Relaxed structures from a DFT study of Co on Zn's site at the inversion domain boundary of the type IDB* on (10-10) in ZnO (P63mc)

They can include metastable forms and reference structures, such as a clean host or a free molecule. Learned potentials proposed many of the starting structures, and made any amorphous part.

A guest at one site (CoO144Zn143, net moment 3 μB), relaxed in r2SCAN:
288
Lattice="9.7068 0 0 0 10.4233 0 0 0 33.7427" pbc="T T T"
O -0.001 3.209 0.874
O 3.235 3.209 0.874
O 6.47 3.209 0.873
Zn -0.001 5.188 0.876
Zn 3.235 5.188 0.876
Zn 6.471 5.188 0.876
O -0.001 8.421 0.874
O 3.235 8.421 0.874
O 6.47 8.421 0.874
Zn -0.001 10.4 0.876
Zn 3.235 10.4 0.876
Zn 6.47 10.4 0.876
O 1.617 0.604 1.809
O 4.853 0.604 1.809
O 8.088 0.604 1.809
Zn 1.617 2.582 1.807
Zn 4.853 2.582 1.807
Zn 8.088 2.581 1.806
O 1.617 5.816 1.809
O 4.853 5.815 1.81
O 8.088 5.816 1.809
Zn 1.617 7.794 1.807
Zn 4.853 7.793 1.807
Zn 8.088 7.794 1.806
O 1.62 3.211 3.673
O 4.853 3.21 3.676
O 8.084 3.212 3.672
Zn 1.618 5.189 3.679
Zn 4.853 5.189 3.68
Zn 8.088 5.189 3.679
O 1.617 8.422 3.675
O 4.853 8.422 3.675
O 8.088 8.421 3.675
Zn 1.616 10.401 3.68
Zn 4.853 10.401 3.679
Zn 8.089 10.401 3.679
O -0.001 0.602 4.61
O 3.235 0.603 4.61
O 6.471 0.603 4.61
Zn 3.235 2.578 4.602
Zn 6.471 2.578 4.602
Co 9.705 2.583 4.602
O -0.001 5.814 4.61
O 3.235 5.816 4.61
O 6.47 5.816 4.61
Zn -0.001 7.79 4.602
Zn 3.235 7.791 4.602
Zn 6.47 7.791 4.602
O 3.234 3.216 6.472
O 6.47 3.216 6.472
O 9.705 3.218 6.477
Zn 3.235 5.197 6.489
Zn 6.471 5.197 6.489
Zn 9.706 5.197 6.49
O -0.001 8.428 6.472
O 3.235 8.428 6.472
O 6.47 8.428 6.472
Zn 3.235 10.409 6.489
Zn 6.47 10.409 6.489
Zn 9.706 10.41 6.488
O 1.617 0.588 7.4
O 4.852 0.588 7.4
O 8.088 0.588 7.4
Zn 1.617 2.617 7.385
Zn 4.852 2.617 7.385
Zn 8.088 2.617 7.386
O 1.617 5.801 7.4
O 4.853 5.8 7.4
O 8.088 5.801 7.4
Zn 1.617 7.83 7.385
Zn 4.853 7.829 7.385
Zn 8.088 7.83 7.385
Zn 1.617 0.629 9.369
Zn 4.853 0.63 9.368
Zn 8.088 0.629 9.369
O 1.617 2.659 9.353
O 4.853 2.659 9.353
O 8.088 2.658 9.354
Zn 1.617 5.841 9.368
Zn 4.853 5.841 9.369
Zn 8.088 5.841 9.369
O 1.617 7.87 9.353
O 4.853 7.87 9.353
O 8.088 7.871 9.354
O -0.001 0.031 10.281
O 3.235 0.031 10.281
O 6.47 0.031 10.281
Zn -0.001 3.262 10.264
Zn 3.235 3.262 10.265
Zn 6.47 3.262 10.265
O -0.001 5.242 10.281
O 3.235 5.242 10.281
O 6.471 5.242 10.281
Zn -0.001 8.473 10.265
Zn 3.235 8.473 10.265
Zn 6.47 8.473 10.265
O -0.001 2.643 12.143
O 3.235 2.643 12.143
O 6.471 2.643 12.143
O 0 7.855 12.143
O 3.235 7.855 12.143
O 6.471 7.855 12.143
Zn 0 0.668 12.152
Zn 3.235 0.668 12.151
Zn 6.471 0.668 12.152
Zn 0 5.88 12.151
Zn 3.235 5.88 12.151
Zn 6.471 5.88 12.152
O 1.617 0.037 13.078
O 4.853 0.037 13.078
O 8.089 0.037 13.078
Zn 1.617 3.269 13.074
Zn 4.853 3.269 13.074
Zn 8.088 3.269 13.074
O 1.617 5.248 13.078
O 4.853 5.248 13.078
O 8.089 5.248 13.078
Zn 1.617 8.481 13.074
Zn 4.853 8.481 13.074
Zn 8.089 8.481 13.074
Zn 1.617 0.665 14.947
Zn 4.853 0.665 14.947
Zn 8.089 0.665 14.947
O 1.617 2.643 14.944
O 4.853 2.643 14.944
O 8.089 2.643 14.944
Zn 1.617 5.877 14.947
Zn 4.853 5.877 14.947
Zn 8.089 5.877 14.947
O 1.617 7.855 14.944
O 4.853 7.855 14.944
O 8.089 7.855 14.944
O 0 0.037 15.879
O 3.235 0.037 15.879
O 6.471 0.037 15.879
Zn 0 3.27 15.877
Zn 3.235 3.27 15.877
Zn 6.471 3.27 15.877
O 0 5.249 15.879
O 3.235 5.249 15.879
O 6.471 5.249 15.879
Zn 0 8.482 15.877
Zn 3.235 8.482 15.877
Zn 6.471 8.482 15.877
Zn 0 0.664 17.748
Zn 3.235 0.664 17.748
Zn 6.471 0.664 17.748
O 0 2.643 17.746
O 3.235 2.643 17.746
O 6.471 2.643 17.746
Zn 0 5.876 17.748
Zn 3.235 5.876 17.748
Zn 6.471 5.876 17.748
O 0 7.855 17.746
O 3.235 7.855 17.746
O 6.471 7.855 17.746
O 1.618 0.037 18.681
O 4.853 0.037 18.681
O 8.089 0.037 18.681
Zn 1.618 3.271 18.678
Zn 4.853 3.271 18.678
Zn 8.089 3.271 18.678
O 1.618 5.249 18.681
O 4.853 5.249 18.681
O 8.089 5.249 18.681
Zn 1.618 8.482 18.678
Zn 4.853 8.482 18.678
Zn 8.089 8.482 18.678
O 1.618 2.642 20.547
O 4.853 2.642 20.547
O 8.089 2.642 20.547
O 1.618 7.854 20.547
O 4.853 7.854 20.547
O 8.089 7.854 20.547
Zn 1.618 0.663 20.551
Zn 4.853 0.663 20.551
Zn 8.089 0.663 20.551
Zn 1.618 5.875 20.551
Zn 4.853 5.875 20.551
Zn 8.089 5.875 20.551
O 0 0.037 21.482
O 3.235 0.037 21.482
O 6.471 0.037 21.482
Zn 0 3.274 21.473
Zn 3.235 3.274 21.473
Zn 6.471 3.274 21.473
O 0 5.249 21.482
O 3.235 5.249 21.482
O 6.471 5.249 21.482
Zn 0 8.486 21.473
Zn 3.235 8.486 21.473
Zn 6.471 8.486 21.473
O 0 2.636 23.344
O 3.235 2.636 23.344
O 6.471 2.636 23.344
O 0 7.848 23.344
O 3.235 7.848 23.344
O 6.471 7.848 23.344
Zn 0 0.655 23.36
Zn 3.235 0.655 23.36
Zn 6.471 0.655 23.36
Zn 0 5.867 23.36
Zn 3.235 5.867 23.36
Zn 6.471 5.867 23.36
O 1.618 0.053 24.271
O 4.853 0.053 24.271
O 8.089 0.053 24.271
Zn 1.618 3.235 24.256
Zn 4.853 3.235 24.256
Zn 8.089 3.235 24.256
O 1.618 5.264 24.271
O 4.853 5.264 24.271
O 8.089 5.264 24.271
Zn 1.618 8.447 24.256
Zn 4.853 8.447 24.256
Zn 8.089 8.447 24.256
Zn 1.617 0.011 26.24
Zn 4.853 0.011 26.24
Zn 8.089 0.011 26.24
O 1.617 3.194 26.225
O 4.853 3.194 26.225
O 8.089 3.194 26.225
Zn 1.618 5.223 26.24
Zn 4.853 5.223 26.24
Zn 8.089 5.223 26.24
O 1.618 8.405 26.225
O 4.853 8.405 26.225
O 8.089 8.405 26.225
Zn 0 2.591 27.136
Zn 3.235 2.591 27.136
Zn 6.471 2.591 27.136
Zn 0 7.802 27.136
Zn 3.235 7.802 27.136
Zn 6.471 7.802 27.136
O 0 0.61 27.152
O 3.235 0.61 27.152
O 6.471 0.61 27.152
O 0 5.822 27.152
O 3.235 5.822 27.152
O 6.471 5.822 27.152
O 0 3.209 29.014
O 3.235 3.209 29.014
O 6.471 3.209 29.014
Zn 0 5.184 29.023
Zn 3.235 5.184 29.023
Zn 6.471 5.184 29.023
O 0 8.421 29.014
O 3.235 8.421 29.014
O 6.471 8.421 29.014
Zn 0 10.396 29.023
Zn 3.235 10.396 29.023
Zn 6.471 10.396 29.023
O 1.617 0.604 29.949
O 4.853 0.604 29.949
O 8.089 0.604 29.949
Zn 1.617 2.583 29.945
Zn 4.853 2.583 29.945
Zn 8.089 2.583 29.945
O 1.617 5.816 29.949
O 4.853 5.816 29.949
O 8.089 5.816 29.949
Zn 1.617 7.795 29.945
Zn 4.853 7.795 29.945
Zn 8.089 7.794 29.945
O 1.617 3.209 31.815
O 4.853 3.209 31.815
O 8.089 3.209 31.815
Zn 1.617 5.187 31.818
Zn 4.853 5.187 31.818
Zn 8.089 5.187 31.818
O 1.617 8.421 31.815
O 4.853 8.421 31.815
O 8.088 8.421 31.815
Zn 1.617 10.399 31.818
Zn 4.853 10.399 31.818
Zn 8.089 10.399 31.818
Zn 0 2.582 32.748
Zn 3.235 2.582 32.748
Zn 6.471 2.582 32.748
Zn 0 7.794 32.748
Zn 3.235 7.794 32.749
Zn 6.471 7.794 32.748
O 0 0.604 32.75
O 3.235 0.604 32.75
O 6.471 0.604 32.75
O 0 5.815 32.75
O 3.235 5.815 32.751
O 6.471 5.815 32.75

A guest at one site (CoO144Zn143, net moment 3 μB), relaxed in r2SCAN:
288
Lattice="9.7068 0 0 0 10.4233 0 0 0 33.7427" pbc="T T T"
O 0 3.21 0.874
O 3.236 3.21 0.874
O 6.471 3.209 0.874
Zn 0 5.189 0.876
Zn 3.236 5.189 0.876
Zn 6.471 5.188 0.876
O 0 8.421 0.874
O 3.236 8.421 0.874
O 6.471 8.422 0.874
Zn 0 10.4 0.876
Zn 3.236 10.4 0.876
Zn 6.471 10.4 0.876
O 1.618 0.605 1.805
O 4.853 0.604 1.81
O 8.089 0.604 1.81
Zn 1.618 2.582 1.806
Zn 4.854 2.582 1.807
Zn 8.089 2.582 1.807
O 1.618 5.815 1.809
O 4.854 5.816 1.809
O 8.089 5.816 1.809
Zn 1.618 7.795 1.808
Zn 4.854 7.794 1.807
Zn 8.089 7.794 1.807
O 1.618 3.209 3.676
O 4.854 3.211 3.675
O 8.089 3.211 3.675
Zn 1.618 5.189 3.679
Zn 4.853 5.19 3.679
Zn 8.089 5.19 3.679
O 1.618 8.421 3.675
O 4.853 8.422 3.675
O 8.089 8.422 3.675
Co 1.618 10.407 3.679
Zn 4.854 10.401 3.68
Zn 8.089 10.401 3.68
O 3.239 0.605 4.613
O 6.471 0.604 4.61
O 9.703 0.605 4.613
Zn -0.001 2.579 4.603
Zn 3.237 2.579 4.603
Zn 6.471 2.579 4.602
O 0 5.815 4.61
O 3.236 5.815 4.61
O 6.471 5.816 4.611
Zn 0.001 7.791 4.601
Zn 3.234 7.792 4.601
Zn 6.471 7.791 4.602
O 0 3.217 6.473
O 3.236 3.217 6.473
O 6.471 3.216 6.472
Zn 0 5.198 6.489
Zn 3.236 5.198 6.489
Zn 6.471 5.197 6.489
O 0 8.428 6.472
O 3.236 8.428 6.472
O 6.471 8.429 6.472
Zn 0 10.409 6.489
Zn 3.236 10.409 6.489
Zn 6.471 10.409 6.489
O 1.618 0.589 7.4
O 4.853 0.588 7.401
O 8.089 0.588 7.401
Zn 1.618 2.618 7.385
Zn 4.853 2.618 7.385
Zn 8.089 2.618 7.385
O 1.618 5.8 7.4
O 4.854 5.8 7.4
O 8.089 5.8 7.4
Zn 1.618 7.829 7.385
Zn 4.854 7.829 7.385
Zn 8.089 7.83 7.385
Zn 1.618 0.63 9.369
Zn 4.854 0.63 9.369
Zn 8.089 0.63 9.369
O 1.618 2.659 9.353
O 4.854 2.659 9.354
O 8.089 2.659 9.353
Zn 1.618 5.842 9.369
Zn 4.854 5.842 9.369
Zn 8.089 5.842 9.369
O 1.618 7.871 9.353
O 4.854 7.871 9.353
O 8.089 7.871 9.353
O 0 0.031 10.281
O 3.236 0.031 10.281
O 6.471 0.031 10.281
Zn 0 3.262 10.265
Zn 3.236 3.262 10.265
Zn 6.471 3.262 10.265
O 0 5.243 10.281
O 3.236 5.243 10.281
O 6.471 5.243 10.281
Zn 0 8.474 10.265
Zn 3.236 8.474 10.265
Zn 6.471 8.474 10.265
O 0 2.644 12.143
O 3.236 2.644 12.143
O 6.471 2.644 12.143
O 0 7.856 12.143
O 3.236 7.855 12.143
O 6.471 7.856 12.143
Zn 0 0.669 12.152
Zn 3.236 0.669 12.152
Zn 6.471 0.669 12.152
Zn 0 5.88 12.151
Zn 3.236 5.88 12.151
Zn 6.471 5.88 12.152
O 1.618 0.037 13.078
O 4.854 0.037 13.078
O 8.089 0.037 13.078
Zn 1.618 3.27 13.074
Zn 4.854 3.27 13.074
Zn 8.089 3.27 13.074
O 1.618 5.249 13.078
O 4.854 5.249 13.078
O 8.089 5.249 13.078
Zn 1.618 8.482 13.074
Zn 4.854 8.482 13.074
Zn 8.089 8.482 13.074
Zn 1.618 0.665 14.947
Zn 4.854 0.665 14.947
Zn 8.089 0.665 14.947
O 1.618 2.644 14.944
O 4.854 2.644 14.944
O 8.089 2.644 14.944
Zn 1.618 5.877 14.947
Zn 4.854 5.877 14.947
Zn 8.089 5.877 14.947
O 1.618 7.855 14.944
O 4.854 7.855 14.944
O 8.089 7.855 14.944
O 0 0.037 15.879
O 3.236 0.037 15.879
O 6.472 0.037 15.879
Zn 0 3.271 15.877
Zn 3.236 3.271 15.877
Zn 6.472 3.271 15.877
O 0 5.249 15.879
O 3.236 5.249 15.879
O 6.472 5.249 15.879
Zn 0 8.482 15.877
Zn 3.236 8.482 15.877
Zn 6.472 8.482 15.877
Zn 0 0.665 17.748
Zn 3.236 0.665 17.748
Zn 6.472 0.665 17.748
O 0 2.643 17.745
O 3.236 2.643 17.745
O 6.472 2.643 17.745
Zn 0 5.876 17.748
Zn 3.236 5.876 17.748
Zn 6.472 5.876 17.748
O 0 7.855 17.745
O 3.236 7.855 17.745
O 6.472 7.855 17.745
O 1.618 0.038 18.681
O 4.854 0.038 18.681
O 8.089 0.038 18.681
Zn 1.618 3.271 18.678
Zn 4.854 3.271 18.678
Zn 8.089 3.271 18.678
O 1.618 5.249 18.681
O 4.854 5.249 18.681
O 8.089 5.249 18.681
Zn 1.618 8.483 18.678
Zn 4.854 8.483 18.678
Zn 8.089 8.483 18.678
O 1.618 2.643 20.547
O 4.854 2.643 20.547
O 8.089 2.643 20.547
O 1.618 7.854 20.547
O 4.854 7.854 20.547
O 8.089 7.854 20.547
Zn 1.618 0.664 20.551
Zn 4.854 0.664 20.551
Zn 8.089 0.664 20.551
Zn 1.618 5.875 20.551
Zn 4.854 5.875 20.551
Zn 8.089 5.875 20.551
O 0 0.038 21.482
O 3.236 0.038 21.482
O 6.472 0.038 21.482
Zn 0 3.274 21.473
Zn 3.236 3.274 21.473
Zn 6.472 3.274 21.473
O 0 5.249 21.481
O 3.236 5.249 21.481
O 6.472 5.249 21.481
Zn 0 8.486 21.473
Zn 3.236 8.486 21.473
Zn 6.472 8.486 21.473
O 0 2.636 23.344
O 3.236 2.636 23.344
O 6.471 2.636 23.344
O 0 7.848 23.344
O 3.236 7.848 23.344
O 6.471 7.848 23.344
Zn 0 0.656 23.36
Zn 3.236 0.656 23.36
Zn 6.472 0.656 23.36
Zn 0 5.867 23.36
Zn 3.236 5.867 23.36
Zn 6.471 5.867 23.36
O 1.618 0.053 24.271
O 4.854 0.053 24.271
O 8.089 0.053 24.271
Zn 1.618 3.235 24.256
Zn 4.854 3.235 24.256
Zn 8.089 3.235 24.256
O 1.618 5.264 24.271
O 4.854 5.264 24.271
O 8.089 5.264 24.271
Zn 1.618 8.447 24.256
Zn 4.854 8.447 24.256
Zn 8.089 8.447 24.256
Zn 1.618 0.011 26.24
Zn 4.854 0.011 26.24
Zn 8.089 0.011 26.24
O 1.618 3.194 26.224
O 4.854 3.194 26.224
O 8.089 3.194 26.224
Zn 1.618 5.223 26.24
Zn 4.854 5.223 26.24
Zn 8.089 5.223 26.24
O 1.618 8.405 26.224
O 4.854 8.405 26.224
O 8.089 8.405 26.224
Zn 0 2.591 27.136
Zn 3.236 2.591 27.136
Zn 6.471 2.591 27.136
Zn 0 7.802 27.136
Zn 3.236 7.802 27.136
Zn 6.471 7.802 27.136
O 0 0.61 27.152
O 3.236 0.61 27.152
O 6.471 0.61 27.152
O 0 5.822 27.152
O 3.236 5.822 27.152
O 6.471 5.822 27.152
O 0 3.209 29.014
O 3.236 3.209 29.014
O 6.471 3.209 29.014
Zn 0 5.184 29.023
Zn 3.236 5.184 29.023
Zn 6.471 5.184 29.023
O 0 8.421 29.014
O 3.236 8.421 29.014
O 6.471 8.421 29.014
Zn 0 10.396 29.023
Zn 3.236 10.396 29.023
Zn 6.471 10.396 29.023
O 1.618 0.604 29.949
O 4.854 0.604 29.949
O 8.089 0.604 29.949
Zn 1.618 2.583 29.945
Zn 4.854 2.583 29.945
Zn 8.089 2.583 29.945
O 1.618 5.816 29.949
O 4.854 5.816 29.949
O 8.089 5.816 29.949
Zn 1.618 7.795 29.945
Zn 4.854 7.795 29.945
Zn 8.089 7.795 29.945
O 1.618 3.209 31.815
O 4.854 3.209 31.815
O 8.089 3.209 31.815
Zn 1.618 5.187 31.818
Zn 4.854 5.188 31.818
Zn 8.089 5.188 31.818
O 1.618 8.421 31.815
O 4.854 8.421 31.815
O 8.089 8.421 31.815
Zn 1.618 10.399 31.818
Zn 4.854 10.399 31.818
Zn 8.089 10.399 31.818
Zn 0 2.582 32.749
Zn 3.236 2.582 32.749
Zn 6.471 2.582 32.748
Zn 0 7.794 32.748
Zn 3.236 7.794 32.748
Zn 6.471 7.794 32.749
O 0 0.604 32.75
O 3.236 0.604 32.75
O 6.471 0.604 32.751
O 0 5.815 32.75
O 3.236 5.816 32.75
O 6.471 5.815 32.75

A guest at one site (CoO144Zn143, net moment 3 μB), relaxed in r2SCAN:
288
Lattice="9.7068 0 0 0 10.4233 0 0 0 33.7427" pbc="T T T"
O 0 3.209 0.874
O 3.236 3.21 0.873
O 6.471 3.21 0.873
Zn 0 5.188 0.876
Zn 3.236 5.189 0.876
Zn 6.471 5.189 0.876
O 0 8.42 0.874
O 3.236 8.421 0.874
O 6.472 8.421 0.874
Co 0 10.405 0.876
Zn 3.236 10.4 0.876
Zn 6.472 10.4 0.876
O 1.622 0.605 1.811
O 4.854 0.604 1.808
O 8.086 0.605 1.811
Zn 1.619 2.582 1.807
Zn 4.854 2.582 1.806
Zn 8.088 2.582 1.807
O 1.618 5.815 1.809
O 4.854 5.816 1.809
O 8.089 5.815 1.809
Zn 1.617 7.795 1.806
Zn 4.854 7.794 1.806
Zn 8.09 7.795 1.806
O 1.618 3.211 3.675
O 4.854 3.21 3.675
O 8.089 3.211 3.675
Zn 1.618 5.19 3.679
Zn 4.854 5.189 3.679
Zn 8.089 5.19 3.679
O 1.618 8.422 3.675
O 4.854 8.422 3.675
O 8.089 8.422 3.675
Zn 1.618 10.401 3.679
Zn 4.854 10.401 3.679
Zn 8.089 10.401 3.679
O 0 0.604 4.61
O 3.236 0.604 4.61
O 6.471 0.604 4.61
Zn 0 2.579 4.602
Zn 3.236 2.579 4.602
Zn 6.472 2.579 4.602
O 0 5.816 4.61
O 3.236 5.815 4.61
O 6.471 5.815 4.61
Zn 0 7.791 4.601
Zn 3.236 7.79 4.601
Zn 6.471 7.791 4.601
O 0 3.216 6.472
O 3.236 3.216 6.472
O 6.471 3.216 6.472
Zn 0 5.197 6.488
Zn 3.236 5.197 6.488
Zn 6.471 5.197 6.488
O 0 8.428 6.472
O 3.236 8.428 6.472
O 6.471 8.428 6.472
Zn 0 10.409 6.488
Zn 3.236 10.409 6.488
Zn 6.471 10.409 6.488
O 1.618 0.588 7.399
O 4.854 0.588 7.4
O 8.089 0.588 7.399
Zn 1.618 2.618 7.385
Zn 4.854 2.618 7.385
Zn 8.089 2.618 7.385
O 1.618 5.8 7.399
O 4.854 5.8 7.399
O 8.089 5.8 7.399
Zn 1.618 7.829 7.384
Zn 4.854 7.829 7.384
Zn 8.089 7.829 7.384
Zn 1.618 0.629 9.368
Zn 4.854 0.629 9.368
Zn 8.089 0.629 9.368
O 1.618 2.659 9.353
O 4.854 2.659 9.353
O 8.089 2.659 9.353
Zn 1.618 5.841 9.368
Zn 4.854 5.841 9.368
Zn 8.089 5.841 9.368
O 1.618 7.87 9.353
O 4.854 7.87 9.353
O 8.089 7.87 9.353
O 0 0.031 10.28
O 3.236 0.031 10.28
O 6.471 0.031 10.28
Zn 0 3.261 10.264
Zn 3.236 3.261 10.264
Zn 6.471 3.261 10.264
O 0 5.242 10.28
O 3.236 5.242 10.28
O 6.471 5.242 10.28
Zn 0 8.473 10.264
Zn 3.236 8.473 10.264
Zn 6.471 8.473 10.264
O 0 2.643 12.143
O 3.236 2.643 12.143
O 6.471 2.643 12.143
O 0 7.855 12.142
O 3.236 7.855 12.142
O 6.471 7.855 12.143
Zn 0 0.668 12.151
Zn 3.236 0.668 12.151
Zn 6.471 0.668 12.151
Zn 0 5.88 12.151
Zn 3.236 5.88 12.151
Zn 6.471 5.88 12.151
O 1.618 0.036 13.077
O 4.854 0.037 13.077
O 8.089 0.037 13.077
Zn 1.618 3.269 13.074
Zn 4.854 3.269 13.074
Zn 8.089 3.269 13.074
O 1.618 5.248 13.077
O 4.854 5.248 13.077
O 8.089 5.248 13.077
Zn 1.618 8.481 13.074
Zn 4.854 8.481 13.074
Zn 8.089 8.481 13.074
Zn 1.618 0.665 14.946
Zn 4.854 0.665 14.946
Zn 8.089 0.665 14.946
O 1.618 2.643 14.943
O 4.854 2.643 14.943
O 8.089 2.643 14.943
Zn 1.618 5.876 14.946
Zn 4.854 5.876 14.946
Zn 8.089 5.876 14.946
O 1.618 7.854 14.943
O 4.854 7.854 14.943
O 8.089 7.854 14.943
O 0 0.037 15.879
O 3.236 0.037 15.879
O 6.471 0.037 15.879
Zn 0 3.27 15.877
Zn 3.236 3.27 15.877
Zn 6.471 3.27 15.877
O 0 5.248 15.879
O 3.236 5.248 15.879
O 6.471 5.248 15.879
Zn 0 8.482 15.877
Zn 3.236 8.482 15.877
Zn 6.471 8.482 15.877
Zn 0 0.664 17.747
Zn 3.236 0.664 17.747
Zn 6.472 0.664 17.747
O 0 2.643 17.745
O 3.236 2.643 17.745
O 6.472 2.643 17.745
Zn 0 5.876 17.747
Zn 3.236 5.876 17.747
Zn 6.472 5.876 17.747
O 0 7.854 17.745
O 3.236 7.854 17.745
O 6.472 7.854 17.745
O 1.618 0.037 18.68
O 4.854 0.037 18.68
O 8.089 0.037 18.68
Zn 1.618 3.27 18.677
Zn 4.854 3.27 18.677
Zn 8.089 3.27 18.677
O 1.618 5.249 18.68
O 4.854 5.249 18.68
O 8.089 5.249 18.68
Zn 1.618 8.482 18.677
Zn 4.854 8.482 18.677
Zn 8.089 8.482 18.677
Zn 1.618 0.663 20.55
Zn 8.089 0.663 20.55
O 1.618 2.642 20.546
O 4.854 2.642 20.546
O 8.089 2.642 20.546
Zn 1.618 5.875 20.55
Zn 4.854 5.875 20.55
Zn 8.089 5.875 20.55
O 1.618 7.854 20.546
O 4.854 7.854 20.546
O 8.089 7.854 20.546
Zn 4.854 0.663 20.55
O 0 0.037 21.481
O 3.236 0.037 21.481
O 6.472 0.037 21.481
Zn 0 3.274 21.473
Zn 3.236 3.274 21.473
Zn 6.472 3.274 21.473
O 0 5.249 21.481
O 3.236 5.249 21.481
O 6.472 5.249 21.481
Zn 0 8.485 21.473
Zn 3.236 8.485 21.473
Zn 6.472 8.485 21.473
O 0 2.636 23.343
O 3.236 2.636 23.343
O 6.472 2.636 23.343
O 0 7.848 23.343
O 3.236 7.848 23.343
O 6.472 7.848 23.343
Zn 0 0.655 23.359
Zn 3.236 0.655 23.359
Zn 6.472 0.655 23.359
Zn 0 5.867 23.359
Zn 3.236 5.867 23.359
Zn 6.472 5.867 23.359
O 1.618 0.053 24.271
O 4.854 0.052 24.271
O 8.089 0.053 24.271
Zn 1.618 3.235 24.256
Zn 4.854 3.235 24.256
Zn 8.089 3.235 24.256
O 1.618 5.264 24.271
O 4.854 5.264 24.271
O 8.089 5.264 24.271
Zn 1.618 8.447 24.256
Zn 4.854 8.447 24.256
Zn 8.089 8.447 24.256
Zn 1.618 0.012 26.239
Zn 4.854 0.012 26.239
Zn 8.089 0.012 26.239
O 1.618 3.194 26.224
O 4.854 3.194 26.224
O 8.089 3.194 26.224
Zn 1.618 5.224 26.239
Zn 4.854 5.224 26.239
Zn 8.089 5.224 26.239
O 1.618 8.406 26.224
O 4.854 8.406 26.224
O 8.089 8.406 26.224
Zn 0 2.591 27.135
Zn 3.236 2.591 27.135
Zn 6.472 2.591 27.135
Zn 0 7.803 27.135
Zn 3.236 7.803 27.135
Zn 6.472 7.803 27.135
O 0 0.611 27.152
O 3.236 0.611 27.152
O 6.471 0.611 27.152
O 0 5.822 27.152
O 3.236 5.822 27.152
O 6.472 5.822 27.152
O 0 3.209 29.014
O 3.236 3.21 29.014
O 6.472 3.21 29.014
Zn 0 5.185 29.022
Zn 3.236 5.185 29.022
Zn 6.472 5.185 29.022
O 0 8.421 29.014
O 3.236 8.421 29.014
O 6.472 8.421 29.014
Zn 0 10.396 29.022
Zn 3.236 10.396 29.022
Zn 6.471 10.396 29.022
O 1.619 0.604 29.949
O 4.854 0.604 29.949
O 8.089 0.604 29.949
Zn 1.618 2.583 29.945
Zn 4.854 2.583 29.945
Zn 8.089 2.583 29.945
O 1.618 5.816 29.949
O 4.854 5.816 29.949
O 8.089 5.816 29.949
Zn 1.618 7.795 29.945
Zn 4.854 7.795 29.945
Zn 8.089 7.795 29.945
O 1.618 3.21 31.815
O 4.854 3.209 31.815
O 8.089 3.21 31.815
Zn 1.618 5.188 31.817
Zn 4.854 5.188 31.817
Zn 8.089 5.188 31.817
O 1.618 8.421 31.815
O 4.854 8.421 31.815
O 8.089 8.421 31.815
Zn 1.618 10.399 31.817
Zn 4.854 10.399 31.817
Zn 8.089 10.399 31.817
O 0 0.605 32.746
O 3.236 0.604 32.75
O 6.472 0.604 32.75
Zn 0 2.583 32.747
Zn 3.236 2.583 32.748
Zn 6.472 2.583 32.748
O 0 5.816 32.75
O 3.236 5.816 32.75
O 6.471 5.816 32.75
Zn 0 7.795 32.749
Zn 3.236 7.794 32.748
Zn 6.472 7.794 32.748
